Relaxed point defects in Ba2HoInTe5 (Cmc21)

Each is one defect in a periodic cell, named by the atoms that it adds and removes. Nearby atoms may have rearranged, and its site needn't be the most stable one. Unless it was free, the lattice is the bulk crystal's, which may come from another functional.

Te in place of one Ba atom (Ba11Ho6In6Te31, charge +2), relaxed in r2SCAN+rVV10:
54
Lattice="-6.796 -10.1002 0 6.796 -10.1002 0 0 0 14.176" pbc="T T T"
Te -0.025 -17.128 0.136
Te 0.003 -14.287 0.246
Te -2.264 -4.212 0.291
Te 2.285 -4.217 0.292
Te -2.233 -11.109 1.822
Te 2.25 -11.116 1.819
Te 0.016 -1.087 1.772
Te -4.778 -7.182 2.211
Te 4.762 -7.177 2.214
Ho 2.365 -14.211 2.344
Ho 0.012 -4.28 2.288
Ho -2.353 -14.198 2.353
Te 0.002 -7.263 2.547
In 4.572 -11.333 3.442
In -4.556 -11.324 3.455
In 0.007 -11.208 3.539
Te 0.01 -13.971 4.432
Te -2.259 -3.945 4.483
Te 2.28 -3.944 4.49
Ba -0.004 -17.544 5.217
Ba -2.226 -7.49 5.263
Ba 2.213 -7.506 5.284
Te -4.524 -10.013 5.845
Te 4.531 -10.016 5.83
Te -0.009 -10.05 6.01
Ba -2.277 -12.54 7.083
Ba 2.287 -12.533 7.077
Ba 0.005 -2.39 7.074
Te -2.273 -16.041 7.429
Te 2.278 -16.034 7.419
Te 0 -5.907 7.436
Te 0.01 -19.19 8.917
Te -2.303 -9.099 8.982
Te 2.32 -9.106 8.995
Ho 0.01 -15.972 9.427
Ho 2.26 -5.904 9.446
Ho -2.267 -5.901 9.452
Te -4.543 -13.04 9.618
Te 0.014 -13.005 9.631
Te 4.561 -13.032 9.62
In 0.002 -9.028 10.589
In -4.588 -8.962 10.663
In 4.609 -8.961 10.664
Te 0.001 -6.284 11.578
Te -2.171 -16.324 11.659
Te 2.187 -16.321 11.652
Ba -2.336 -12.675 12.185
Ba 2.358 -12.66 12.192
Ba 0.012 -2.618 12.271
Te 0.006 -10.253 13.047
Te -4.61 -10.135 13.11
Te 4.633 -10.12 13.12
Ba -2.253 -7.725 14.047
Ba 2.248 -7.723 14.04

Te in place of one Ba atom (Ba11Ho6In6Te31, charge -2), loosely relaxed in r2SCAN+rVV10:
54
Lattice="-6.796 -10.1002 0 6.796 -10.1002 0 0 0 14.176" pbc="T T T"
Ba 2.567 -7.784 0.094
Te 2.342 -4.269 0.242
Te 0.031 -14.374 0.286
Te -2.213 -4.229 0.283
Te 0.171 -1.437 1.645
Te 2.286 -11.158 1.773
Te -2.233 -10.896 1.834
Te -1.117 -18.502 1.852
Ho -2.149 -13.923 2.172
Ho 2.35 -14.355 2.33
Ho 0.032 -4.412 2.357
Te 0.059 -7.363 2.555
Te -4.438 -7.154 2.59
Te 4.092 -6.546 3.075
In 4.694 -10.758 3.185
In -4.543 -11.194 3.453
In 0.071 -11.129 3.467
Te 0.035 -13.867 4.431
Te -2.201 -3.808 4.418
Te 2.304 -3.811 4.479
Ba -0.01 -17.49 5.125
Ba -2.272 -7.359 5.181
Ba 2.112 -7.588 5.511
Te 4.543 -10.032 5.833
Te -4.55 -9.983 5.895
Te -0.118 -10.073 5.977
Ba -2.307 -12.556 7.021
Ba 2.294 -12.526 6.964
Ba -0.001 -2.394 6.976
Te -2.268 -16.008 7.398
Te 2.236 -15.982 7.367
Te -0.019 -5.834 7.431
Te 0.018 -19.189 8.879
Te -2.285 -9.079 8.886
Te 2.276 -9.097 8.906
Ho -0.007 -15.998 9.416
Ho -2.31 -5.863 9.411
Ho 2.284 -5.871 9.441
Te -4.524 -13.008 9.589
Te 0.012 -13.015 9.562
Te 4.541 -13.006 9.558
In -0.015 -8.95 10.55
In -4.546 -8.959 10.605
In 4.574 -8.954 10.581
Te -2.276 -16.362 11.546
Te 2.271 -16.346 11.529
Te -0.008 -6.253 11.548
Ba 2.261 -12.816 12.232
Ba -2.219 -12.736 12.231
Ba 0.051 -2.678 12.244
Te 4.532 -10.349 12.883
Te -4.517 -10.224 12.991
Te 0.065 -10.154 12.988
Ba -2.347 -7.682 14.122

Te in place of one Ba atom (Ba11Ho6In6Te31, charge +1, atomic moments summing to 0.6 μB), relaxed in r2SCAN+rVV10:
54
Lattice="-6.796 -10.1002 0 6.796 -10.1002 0 0 0 14.176" pbc="T T T"
Te 0.004 -14.312 0.205
Te -2.258 -4.157 0.3
Te 2.272 -4.16 0.302
Te -0.015 -18.205 0.595
Te -2.246 -11.051 1.827
Te 2.275 -11.052 1.829
Te 0.019 -1.169 1.854
Ho -2.185 -14.197 2.223
Ho 2.2 -14.209 2.218
Ho 0.007 -4.353 2.321
Te -4.669 -7.209 2.38
Te 4.667 -7.206 2.382
Te 0 -7.291 2.506
In -4.496 -11.323 3.506
In 4.523 -11.325 3.501
In 0.013 -11.209 3.507
Te 0.008 -13.948 4.434
Te -2.313 -3.95 4.428
Te 2.327 -3.95 4.433
Ba -2.273 -7.526 5.193
Ba 2.267 -7.53 5.198
Ba 0.001 -17.568 5.253
Te -4.547 -10.053 5.918
Te 4.556 -10.051 5.914
Te 0.001 -10.032 5.975
Ba -2.26 -12.523 7.082
Ba 2.274 -12.52 7.081
Ba 0.004 -2.457 7.057
Te -2.264 -16.012 7.35
Te 0.003 -5.95 7.35
Te 2.268 -16.01 7.35
Te 0.007 -19.181 8.946
Te -2.309 -9.116 8.992
Te 2.32 -9.119 8.995
Ho 0.001 -15.95 9.409
Ho -2.276 -5.86 9.382
Ho 2.279 -5.86 9.381
Te -4.538 -12.985 9.629
Te 0.01 -12.982 9.64
Te 4.551 -12.983 9.632
In 0.003 -8.952 10.578
In -4.585 -8.849 10.666
In 4.596 -8.844 10.665
Te -2.287 -16.239 11.516
Te 2.288 -16.24 11.514
Te 0.001 -6.216 11.517
Ba -2.283 -12.656 12.245
Ba 2.296 -12.655 12.245
Ba 0.009 -2.629 12.25
Te 0.003 -10.145 13.042
Te -4.667 -10.051 13.142
Te 4.682 -10.038 13.149
Ba -2.286 -7.618 14.02
Ba 2.282 -7.62 14.021

Te in place of one Ba atom (Ba11Ho6In6Te31, charge -1, atomic moments summing to 0.6 μB), loosely relaxed in r2SCAN+rVV10:
54
Lattice="-6.796 -10.1002 0 6.796 -10.1002 0 0 0 14.176" pbc="T T T"
Te 2.321 -4.234 0.242
Te 0.024 -14.323 0.256
Te -2.235 -4.221 0.285
Te 0.176 -1.448 1.61
Te 2.349 -11.034 1.804
Te -2.228 -10.925 1.823
Te -0.674 -18.598 1.987
Ho -2.156 -13.977 2.189
Ho 2.274 -14.235 2.264
Ho 0.042 -4.44 2.317
Te 0.019 -7.363 2.532
Te -4.543 -7.091 2.581
Te 4.199 -6.73 2.865
In 4.735 -11.083 3.339
In -4.52 -11.283 3.453
In 0.078 -11.111 3.469
Te 0.024 -13.862 4.421
Te -2.227 -3.822 4.398
Te 2.304 -3.876 4.457
Ba -2.299 -7.414 5.197
Ba -0.036 -17.499 5.269
Ba 2.154 -7.55 5.428
Te -4.569 -10.016 5.866
Te 4.536 -10.036 5.874
Te -0.095 -10.042 5.978
Ba -2.304 -12.532 7.036
Ba 2.274 -12.507 7.011
Ba -0.003 -2.407 7.015
Te -2.283 -15.984 7.403
Te 2.25 -15.968 7.373
Te -0.033 -5.858 7.399
Te 0.009 -19.18 8.902
Te -2.3 -9.081 8.899
Te 2.288 -9.092 8.917
Ho -0.008 -15.98 9.429
Ho -2.304 -5.864 9.411
Ho 2.261 -5.865 9.427
Te -4.54 -13.003 9.585
Te 0.004 -13.002 9.573
Te 4.539 -13.002 9.571
In -0.016 -8.951 10.54
In -4.557 -8.931 10.623
In 4.573 -8.929 10.616
Te -2.291 -16.321 11.534
Te 2.273 -16.313 11.528
Te -0.012 -6.246 11.554
Ba 2.271 -12.753 12.219
Ba -2.248 -12.718 12.21
Ba 0.023 -2.65 12.22
Te 4.553 -10.267 12.964
Te -4.545 -10.215 13.001
Te 0.02 -10.154 12.988
Ba -2.392 -7.683 14.094
Ba 2.456 -7.719 14.133

Te in place of one Ho atom (Ba12Ho5In6Te31, charge +1), relaxed in r2SCAN+rVV10:
54
Lattice="-6.796 -10.1002 0 6.796 -10.1002 0 0 0 14.176" pbc="T T T"
Ba -2.266 -7.734 0.013
Ba 2.244 -7.737 0.009
Te -0.002 -14.3 0.301
Te -2.265 -4.246 0.308
Te 2.256 -4.236 0.315
Te -2.267 -11.116 1.837
Te 2.277 -11.118 1.839
Te 0.003 -1.044 1.844
Ho -2.258 -14.34 2.319
Ho 2.257 -14.339 2.32
Ho -0.006 -4.247 2.332
Te -4.549 -7.204 2.55
Te 4.528 -7.207 2.546
Te -0.012 -7.22 2.569
In -4.528 -11.264 3.51
In 0.002 -11.256 3.494
In 4.534 -11.255 3.515
Te -0.001 -13.958 4.483
Te -2.289 -3.883 4.497
Te 2.283 -3.893 4.491
Ba -0.01 -17.559 5.162
Ba -2.284 -7.504 5.167
Ba 2.263 -7.496 5.167
Te -4.566 -10.016 5.94
Te -0.004 -10.022 5.935
Te 4.545 -10.009 5.948
Ba -2.296 -12.459 7.04
Ba 2.287 -12.463 7.039
Ba -0.005 -2.425 7.052
Te -2.247 -15.936 7.417
Te 2.234 -15.937 7.423
Te -0.008 -5.919 7.358
Te 0 -19.213 8.911
Te -2.265 -9.112 8.92
Te 2.253 -9.106 8.919
Te -0.01 -15.964 9.353
Ho -2.208 -5.868 9.423
Ho 2.194 -5.865 9.422
Te -4.538 -13.002 9.641
Te 4.533 -13.005 9.641
Te -0.005 -13.113 9.655
In -4.534 -8.963 10.583
In 4.524 -8.97 10.578
In -0.006 -8.938 10.585
Te -2.281 -16.321 11.489
Te 2.263 -16.312 11.49
Te -0.006 -6.244 11.594
Ba -2.312 -12.751 12.325
Ba 2.302 -12.753 12.323
Ba -0.002 -2.623 12.292
Te -4.546 -10.164 13.033
Te -0.01 -10.227 12.989
Te 4.527 -10.167 13.03
Ba -0.006 -17.778 14.142

Te in place of one Ho atom (Ba12Ho5In6Te31, charge -1), loosely relaxed in r2SCAN+rVV10:
54
Lattice="-6.796 -10.1002 0 6.796 -10.1002 0 0 0 14.176" pbc="T T T"
Ba -2.304 -7.773 0.019
Ba 2.283 -7.776 0.022
Te -0.003 -14.29 0.333
Te -2.274 -4.221 0.335
Te 2.266 -4.219 0.335
Te -2.277 -11.127 1.844
Te 2.284 -11.126 1.841
Te 0.002 -1.002 1.785
Ho -2.266 -14.353 2.336
Ho 2.264 -14.351 2.337
Ho -0.003 -4.227 2.313
Te -0.01 -7.196 2.542
Te -4.593 -7.202 2.598
Te 4.575 -7.205 2.594
In -4.567 -11.23 3.489
In 0.003 -11.232 3.485
In 4.569 -11.227 3.491
Te -0.004 -13.94 4.503
Te -2.246 -3.842 4.464
Te 2.241 -3.847 4.461
Ba -2.229 -7.544 5.147
Ba 2.218 -7.539 5.144
Ba -0.008 -17.386 5.367
Te -4.584 -9.998 5.927
Te 4.571 -9.997 5.932
Te -0.001 -10.069 5.952
Ba -2.343 -12.486 7.049
Ba 2.334 -12.495 7.054
Ba -0.002 -2.435 7.097
Te -2.717 -15.932 7.391
Te 2.711 -15.939 7.377
Te 0 -5.933 7.405
Te -0.017 -15.775 8.542
Te -0.008 -19.232 8.842
Te -2.266 -9.153 8.97
Te 2.254 -9.15 8.974
Te -0.009 -13.073 9.513
Ho -2.149 -5.912 9.569
Ho 2.13 -5.913 9.584
Te -4.569 -13.021 9.677
Te 4.564 -13.021 9.678
In -0.009 -8.996 10.62
In -4.599 -8.806 10.57
In 4.58 -8.811 10.576
Te -2.455 -16.358 11.719
Te 2.438 -16.357 11.716
Te -0.012 -6.308 11.741
Ba -2.291 -12.826 12.248
Ba 2.282 -12.824 12.248
Ba -0.003 -2.636 12.316
Te -0.012 -10.3 13.017
Te -4.54 -10.207 12.957
Te 4.523 -10.21 12.963
Ba -0.007 -17.772 14.071

Te in place of one In atom (Ba12Ho6In5Te31, charge +1), relaxed in r2SCAN+rVV10:
54
Lattice="-6.796 -10.1002 0 6.796 -10.1002 0 0 0 14.176" pbc="T T T"
Te -0.001 -14.265 0.315
Te -2.223 -4.277 0.291
Te 2.222 -4.281 0.291
Te -2.508 -11.117 1.736
Te 2.504 -11.103 1.735
Te 0.004 -1.061 1.822
Ho -2.325 -14.3 2.272
Ho 2.323 -14.296 2.27
Ho -0.001 -4.289 2.334
Te 0.001 -7.38 2.587
Te -4.558 -7.133 2.594
Te 4.553 -7.138 2.593
Te -0.005 -10.786 3.413
In -4.612 -11.278 3.537
In 4.612 -11.274 3.533
Te -0.004 -13.523 4.361
Te -2.257 -3.894 4.478
Te 2.253 -3.895 4.482
Ba -0.001 -17.628 5.239
Ba -2.303 -7.413 5.235
Ba 2.305 -7.409 5.234
Te -4.506 -10.036 5.955
Te 4.511 -10.038 5.953
Te 0.013 -9.948 6.103
Ba -2.282 -12.508 7.114
Ba 2.291 -12.516 7.108
Ba 0.004 -2.427 7.081
Te -2.231 -15.97 7.378
Te 2.233 -15.978 7.38
Te 0 -5.913 7.41
Te -0.001 -19.196 8.887
Te -2.28 -9.101 8.932
Te 2.274 -9.11 8.928
Ho -0.002 -15.979 9.424
Ho -2.27 -5.89 9.416
Ho 2.271 -5.891 9.413
Te 4.54 -13.03 9.649
Te -4.532 -13.034 9.65
Te 0.007 -13.012 9.654
In -4.561 -8.991 10.592
In -0.003 -8.987 10.59
In 4.558 -8.999 10.59
Te -2.266 -16.377 11.564
Te 2.263 -16.372 11.567
Te 0.001 -6.283 11.561
Ba -2.277 -12.762 12.273
Ba 2.28 -12.756 12.273
Ba 0.003 -2.694 12.262
Te -4.588 -10.212 13.033
Te -0.008 -10.217 13.033
Te 4.582 -10.214 13.036
Ba 2.297 -7.752 14.138
Ba -2.304 -7.749 14.14
Ba -0.003 -17.761 14.174

Ba in place of one Te atom (Ba13Ho6In6Te29, charge +2), loosely relaxed in r2SCAN+rVV10:
54
Lattice="-6.796 -10.1002 0 6.796 -10.1002 0 0 0 14.176" pbc="T T T"
Ba 0 -17.682 0.002
Te -0.002 -14.179 0.224
Te -2.249 -4.131 0.273
Te 2.258 -4.133 0.277
Te 0.016 -1.014 1.846
Te 2.259 -11.052 1.862
Te -2.264 -11.039 1.875
Ho -2.233 -14.267 2.222
Ho 2.237 -14.269 2.217
Ho 0.004 -4.263 2.263
Te -4.466 -7.139 2.475
Te 4.467 -7.136 2.477
Te -0.01 -7.211 2.581
In 4.547 -11.367 3.429
In -4.542 -11.354 3.465
In 0.001 -11.172 3.55
Te 0.01 -13.953 4.429
Te -2.331 -3.969 4.421
Te 2.341 -3.967 4.424
Ba 0.003 -17.441 4.846
Ba -2.293 -7.529 5.186
Ba 2.285 -7.521 5.176
Te -4.533 -10.102 5.899
Te 4.52 -10.105 5.853
Te 0.004 -10.052 6.044
Ba 0.006 -2.883 6.779
Ba -2.243 -12.617 7.012
Ba 2.261 -12.623 7.014
Te 0.001 -6.172 7.459
Te -2.075 -16.262 7.558
Te 2.076 -16.261 7.564
Ba -0.047 -19.418 8.068
Te -2.421 -9.113 9.146
Te 2.42 -9.148 9.136
Te -4.601 -13.008 9.503
Te 4.627 -12.989 9.512
Ho -2.265 -5.912 9.466
Ho 2.272 -5.918 9.462
Te 0.006 -12.823 9.637
Ho 0.002 -15.697 9.701
In -0.004 -8.969 10.641
In -4.745 -8.746 10.848
In 4.698 -8.769 10.875
Te 0.008 -6.217 11.573
Te -2.333 -16.157 11.716
Te 2.335 -16.138 11.713
Ba -2.319 -12.565 12.227
Ba 2.328 -12.564 12.229
Ba 0.013 -2.599 12.251
Te -0.001 -10.161 13.1
Te -4.571 -10.129 13.202
Te 4.573 -10.139 13.225
Ba -2.225 -7.647 14.127
Ba 2.218 -7.648 14.143

Ba in place of one Te atom (Ba13Ho6In6Te29, charge +4), loosely relaxed in r2SCAN+rVV10:
54
Lattice="-6.796 -10.1002 0 6.796 -10.1002 0 0 0 14.176" pbc="T T T"
Ba -2.197 -7.651 0.089
Ba 2.188 -7.647 0.093
Te 0.001 -14.233 0.209
Te -2.259 -4.171 0.271
Te 2.272 -4.17 0.267
Te -2.277 -11.021 1.922
Te 2.273 -11.031 1.905
Te 0.017 -1.005 1.859
Ho -2.23 -14.273 2.238
Ho 2.238 -14.277 2.239
Ho 0.008 -4.234 2.275
Te -4.505 -7.147 2.489
Te 4.504 -7.142 2.488
Te -0.005 -7.178 2.632
In -4.556 -11.266 3.545
In 4.559 -11.283 3.503
In 0.001 -11.167 3.558
Te 0.004 -13.933 4.423
Te -2.317 -3.915 4.407
Te 2.333 -3.912 4.41
Ba 0.004 -17.438 4.913
Ba 2.314 -7.487 5.15
Ba -2.322 -7.497 5.158
Te -4.648 -10.032 6.018
Te 0.004 -10.012 6.035
Te 4.624 -10.038 5.967
Ba 0.012 -2.791 6.757
Ba 2.274 -12.611 6.947
Ba -2.261 -12.599 6.955
Te 0.002 -6.087 7.399
Te -2.1 -16.24 7.561
Te 2.101 -16.24 7.562
Ba -0.088 -19.386 8.498
Te -2.221 -9.116 8.847
Te 2.233 -9.138 8.847
Ho -2.224 -5.812 9.396
Ho 2.229 -5.832 9.402
Te -4.584 -12.952 9.514
Te 4.612 -12.914 9.511
Ho 0.003 -15.551 9.564
Te 0.011 -12.722 9.617
In -0.001 -8.999 10.594
In -3.887 -8.858 10.969
In 3.852 -8.915 11.009
Te -0.004 -6.269 11.534
Te -2.251 -16.366 11.592
Te 2.263 -16.319 11.603
Ba 0.01 -2.76 12.232
Ba -2.299 -12.686 12.265
Ba 2.313 -12.685 12.275
Te -0.001 -10.177 13.048
Te -4.616 -10.213 13.126
Te 4.614 -10.228 13.178
Ba 0.004 -17.715 14.164

Ba in place of one Te atom (Ba13Ho6In6Te29, charge +1, atomic moments summing to 0.6 μB), loosely relaxed in r2SCAN+rVV10:
54
Lattice="-6.796 -10.1002 0 6.796 -10.1002 0 0 0 14.176" pbc="T T T"
Te 0 -14.184 0.233
Te -2.242 -4.125 0.292
Te 2.25 -4.127 0.292
Te 0.017 -1.011 1.824
Te -2.259 -11.051 1.871
Te 2.246 -11.058 1.856
Ho -2.235 -14.27 2.226
Ho 2.239 -14.272 2.224
Ho 0.005 -4.26 2.276
Te -4.469 -7.142 2.48
Te 4.469 -7.14 2.482
Te -0.009 -7.209 2.585
In 4.543 -11.371 3.41
In -4.542 -11.358 3.454
In -0.001 -11.191 3.551
Te 0.006 -13.966 4.439
Te -2.33 -3.965 4.434
Te 2.346 -3.967 4.439
Ba 0.004 -17.457 4.866
Ba -2.29 -7.53 5.207
Ba 2.28 -7.524 5.194
Te 4.518 -10.111 5.834
Te -4.537 -10.105 5.887
Te 0.003 -10.06 6.038
Ba 0.011 -2.871 6.793
Ba -2.243 -12.607 7.047
Ba 2.259 -12.614 7.046
Te 0.002 -6.145 7.452
Te -2.081 -16.257 7.551
Te 2.078 -16.251 7.555
Ba -0.063 -19.443 8.113
Te -2.372 -9.101 9.125
Te 2.379 -9.124 9.127
Te -4.608 -13.008 9.511
Te 4.636 -12.985 9.515
Ho -2.273 -5.93 9.472
Ho 2.28 -5.939 9.476
Ho -0.001 -15.761 9.731
Te 0.008 -12.872 9.651
In -0.001 -8.96 10.621
In -4.804 -8.751 10.766
In 4.778 -8.78 10.812
Te 0.003 -6.195 11.58
Te -2.35 -16.137 11.725
Te 2.355 -16.12 11.715
Ba -2.326 -12.563 12.224
Ba 2.335 -12.562 12.226
Ba 0.011 -2.547 12.271
Te -0.002 -10.155 13.088
Te -4.538 -10.105 13.179
Te 4.538 -10.118 13.221
Ba -2.228 -7.644 14.115
Ba 2.22 -7.644 14.126
Ba 0.003 -17.7 14.151

Ba in place of one Te atom (Ba13Ho6In6Te29, charge +3, atomic moments summing to 0.5 μB), loosely relaxed in r2SCAN+rVV10:
54
Lattice="-6.796 -10.1002 0 6.796 -10.1002 0 0 0 14.176" pbc="T T T"
Te 0.011 -14.195 0.191
Ba 2.215 -7.625 0.217
Te -2.235 -4.156 0.269
Te 2.321 -4.157 0.273
Te 2.257 -11.072 1.846
Te 0.062 -1.016 1.841
Te -2.295 -10.998 1.952
Ho -2.185 -14.259 2.236
Ho 2.244 -14.316 2.222
Ho 0.038 -4.243 2.261
Te -4.48 -7.175 2.51
Te 4.584 -7.122 2.53
Te -0.042 -7.183 2.631
In 4.561 -11.362 3.4
In -4.559 -11.199 3.621
In 0.02 -11.185 3.55
Te 0.034 -13.948 4.423
Te -2.305 -3.961 4.38
Te 2.375 -3.907 4.393
Ba 0.05 -17.471 5.022
Ba 2.324 -7.475 5.135
Ba -2.304 -7.573 5.211
Te 4.581 -10.073 5.823
Te 0.041 -10.032 6.031
Te -4.71 -10.055 6.144
Ba 0.041 -2.847 6.675
Ba -2.221 -12.601 7.001
Ba 2.295 -12.594 6.951
Te 0.054 -6.099 7.405
Te 2.246 -16.095 7.495
Te -2.051 -16.322 7.601
Ba 6.139 -9.759 8.72
Te 2.21 -9.16 8.904
Te -2.299 -9.064 8.921
Ho -2.181 -5.861 9.419
Ho 2.277 -5.811 9.401
Te -4.595 -12.948 9.498
Te 4.671 -12.908 9.508
Ho 0.151 -15.711 9.567
Te 0.038 -12.845 9.612
In -0.101 -8.97 10.601
In -4.545 -8.713 10.581
In 3.655 -8.725 11.159
Te -2.209 -16.27 11.649
Te 0.094 -6.245 11.559
Te 2.415 -16.165 11.652
Ba -2.282 -12.579 12.219
Ba 2.341 -12.646 12.235
Ba 0.079 -2.728 12.291
Te -4.575 -10.105 12.966
Te 4.656 -10.186 13.134
Te 0.079 -10.142 13.054
Ba 0.054 -17.699 14.159
Ba -2.227 -7.686 14.158

Ba in place of one Ho atom (Ba13Ho5In6Te30, charge -1), relaxed in r2SCAN+rVV10:
54
Lattice="-6.796 -10.1002 0 6.796 -10.1002 0 0 0 14.176" pbc="T T T"
Ba -2.248 -7.722 0.002
Ba 2.246 -7.72 0.002
Te 0.004 -14.3 0.285
Te -2.261 -4.194 0.305
Te 2.268 -4.192 0.305
Te -2.264 -11.095 1.842
Te 2.283 -11.096 1.841
Te 0.01 -0.978 1.809
Ho -2.263 -14.326 2.305
Ho 2.272 -14.325 2.305
Ho 0.005 -4.202 2.3
Te -0.003 -7.159 2.548
Te 4.552 -7.185 2.548
Te -4.557 -7.184 2.55
In -4.546 -11.235 3.494
In 0.007 -11.233 3.494
In 4.56 -11.235 3.495
Te -2.251 -3.84 4.445
Te 2.259 -3.841 4.445
Te 0.005 -13.943 4.457
Ba -2.251 -7.5 5.148
Ba 2.25 -7.499 5.147
Ba -0.001 -17.507 5.247
Te -4.555 -10.012 5.932
Te 0.002 -10.028 5.936
Te 4.56 -10.01 5.932
Ba -2.283 -12.482 7.07
Ba 2.291 -12.48 7.069
Ba 0.004 -2.438 7.078
Te -2.434 -15.968 7.266
Te 2.439 -15.968 7.266
Te 0.004 -5.924 7.353
Te -2.29 -9.092 8.917
Te 2.301 -9.098 8.92
Te 0.007 -19.37 8.952
Ho -2.231 -5.912 9.385
Ho 2.236 -5.913 9.385
Ba 0 -15.882 9.517
Te -4.519 -13.044 9.642
Te 4.531 -13.044 9.642
Te 0.006 -12.562 9.651
In 0.003 -9.133 10.556
In -4.535 -8.935 10.609
In 4.544 -8.939 10.61
Te 0.002 -6.328 11.535
Te -2.496 -16.397 11.722
Te 2.499 -16.395 11.722
Ba 0.004 -2.687 12.244
Ba -2.268 -12.722 12.271
Ba 2.278 -12.72 12.27
Te -4.547 -10.214 13.034
Te 4.543 -10.214 13.038
Te -0.001 -10.192 13.087
Ba -0.002 -17.79 14.128

Ba in place of one In atom (Ba13Ho6In5Te30, charge -1), loosely relaxed in r2SCAN+rVV10:
54
Lattice="-6.796 -10.1002 0 6.796 -10.1002 0 0 0 14.176" pbc="T T T"
Ba -0.003 -17.785 0.027
Te 0 -14.28 0.344
Te -2.225 -4.377 0.294
Te 2.22 -4.386 0.291
Te -2.667 -11.299 1.533
Te 2.669 -11.292 1.549
Te 0.006 -1.071 1.78
Ho -2.279 -14.34 2.349
Ho 0.001 -4.272 2.311
Ho 2.28 -14.334 2.35
Te -0.004 -7.276 2.606
Te -4.508 -7.209 2.595
Te 4.502 -7.216 2.596
Ba -0.004 -10.694 3.217
In -4.6 -11.292 3.467
In 4.612 -11.291 3.472
Te 0 -13.913 4.461
Te -2.231 -3.892 4.498
Te 2.231 -3.893 4.497
Ba -0.002 -17.454 5.212
Ba -2.265 -7.43 5.339
Ba 2.261 -7.427 5.336
Te -4.536 -10.025 5.882
Te 4.539 -10.024 5.885
Te 0.005 -9.896 6.345
Ba -2.239 -12.47 7.074
Ba 2.244 -12.474 7.073
Ba 0.003 -2.382 7.09
Te -2.268 -15.945 7.452
Te 2.267 -15.947 7.454
Te 0 -5.825 7.472
Te -0.002 -19.08 8.803
Te -2.309 -9.076 8.913
Te 2.305 -9.075 8.915
Ho -0.002 -15.928 9.464
Ho -2.273 -5.867 9.468
Ho 2.272 -5.866 9.467
Te -4.531 -13.002 9.662
Te 0.006 -12.97 9.701
Te 4.541 -13.004 9.663
In -0.004 -9.012 10.541
In -4.594 -8.888 10.527
In 4.588 -8.888 10.526
Te -2.25 -16.308 11.618
Te 2.25 -16.306 11.618
Te 0 -6.325 11.591
Ba -2.314 -12.754 12.334
Ba 2.318 -12.752 12.338
Ba 0.002 -2.71 12.309
Te -4.621 -10.164 12.918
Te 4.616 -10.164 12.917
Te -0.006 -10.236 13.008
Ba -2.307 -7.813 14.161
Ba 2.302 -7.82 14.165

Ho in place of one Te atom (Ba12Ho7In6Te29, charge +1), loosely relaxed in r2SCAN+rVV10:
54
Lattice="-6.796 -10.1002 0 6.796 -10.1002 0 0 0 14.176" pbc="T T T"
Te 0.002 -14.185 0.309
Te -2.222 -4.144 0.324
Te 2.227 -4.133 0.331
Te 2.326 -11.011 1.944
Te 0.009 -0.916 1.906
Te -2.327 -11.018 1.954
Ho -2.272 -14.244 2.273
Ho 2.279 -14.242 2.268
Ho 0.003 -4.245 2.33
Te -4.407 -7.125 2.442
Te 4.402 -7.127 2.45
Te -0.01 -7.186 2.603
In 0.002 -11.195 3.53
In -4.596 -11.259 3.615
In 4.6 -11.257 3.593
Te 0.009 -13.946 4.474
Te -2.306 -3.874 4.516
Te 2.317 -3.883 4.52
Ba 0.004 -17.433 4.658
Ba -2.296 -7.522 5.241
Ba 2.284 -7.529 5.233
Te -0.004 -10.055 6.006
Te -4.683 -10.011 6.128
Te 4.685 -10.012 6.111
Ba 0.009 -2.748 7.021
Ba -2.242 -12.566 7.095
Ba 2.254 -12.561 7.1
Te -0.001 -6.088 7.427
Te -2.001 -16.288 7.526
Te 1.981 -16.299 7.533
Ho -0.018 -18.71 7.921
Te -2.263 -9.162 9.025
Te 2.292 -9.165 9.037
Ho -2.268 -6.056 9.481
Ho 2.263 -6.053 9.485
Te -4.529 -13.146 9.573
Te 4.546 -13.14 9.573
Te 0.006 -12.818 9.69
Ho -0.021 -15.677 9.806
In -4.916 -9.022 10.366
In 4.923 -8.99 10.412
In 0.008 -9.038 10.619
Te 2.296 -16.311 11.634
Te -0.003 -6.257 11.577
Te -2.319 -16.295 11.659
Ba 0.005 -2.586 12.239
Ba 2.345 -12.651 12.274
Ba -2.339 -12.638 12.278
Te -4.564 -10.103 12.96
Te 4.556 -10.108 12.98
Te 0.001 -10.212 13.103
Ba -0.002 -17.744 14.085
Ba -2.232 -7.689 14.056
Ba 2.223 -7.685 14.067

Ho in place of one Te atom (Ba12Ho7In6Te29, charge +3), loosely relaxed in r2SCAN+rVV10:
54
Lattice="-6.796 -10.1002 0 6.796 -10.1002 0 0 0 14.176" pbc="T T T"
Te -0.001 -14.164 0.269
Te -2.236 -4.132 0.284
Te 2.241 -4.131 0.293
Te 0.007 -0.921 1.917
Te -2.338 -10.972 1.987
Te 2.323 -10.978 1.975
Ho -2.264 -14.214 2.244
Ho 2.268 -14.211 2.24
Ho 0.001 -4.238 2.297
Te -4.398 -7.095 2.421
Te 4.395 -7.096 2.429
Te -0.007 -7.182 2.587
In -4.612 -11.279 3.618
In 4.604 -11.279 3.594
In -0.003 -11.143 3.563
Te 0.009 -13.916 4.445
Te -2.31 -3.893 4.491
Te 2.32 -3.898 4.495
Ba 0.004 -17.379 4.611
Ba -2.298 -7.538 5.18
Ba 2.287 -7.538 5.172
Te -4.702 -10.014 6.132
Te 0.001 -10.041 6.066
Te 4.694 -10.015 6.106
Ba -2.25 -12.591 7.031
Ba 2.261 -12.601 7.04
Ba 0.003 -2.802 6.965
Te 0 -6.167 7.427
Te -1.985 -16.335 7.543
Te 1.97 -16.351 7.562
Ho -0.026 -18.729 7.791
Te -2.394 -9.208 9.082
Te 2.4 -9.233 9.075
Te -4.518 -13.167 9.536
Te 4.539 -13.148 9.547
Ho -2.242 -6.029 9.456
Ho 2.25 -6.038 9.457
Te 0.004 -12.785 9.653
Ho -0.015 -15.635 9.78
In 0.003 -9.081 10.646
In -4.846 -8.881 10.622
In 4.868 -8.916 10.611
Te 0.003 -6.299 11.552
Te -2.305 -16.313 11.659
Te 2.297 -16.287 11.654
Ba 0.01 -2.69 12.189
Ba -2.33 -12.623 12.253
Ba 2.337 -12.614 12.254
Te -4.63 -10.144 13.045
Te 4.637 -10.15 13.048
Te -0.004 -10.22 13.134
Ba -2.212 -7.675 14.086
Ba 2.211 -7.684 14.093
Ba -0.002 -17.693 14.156
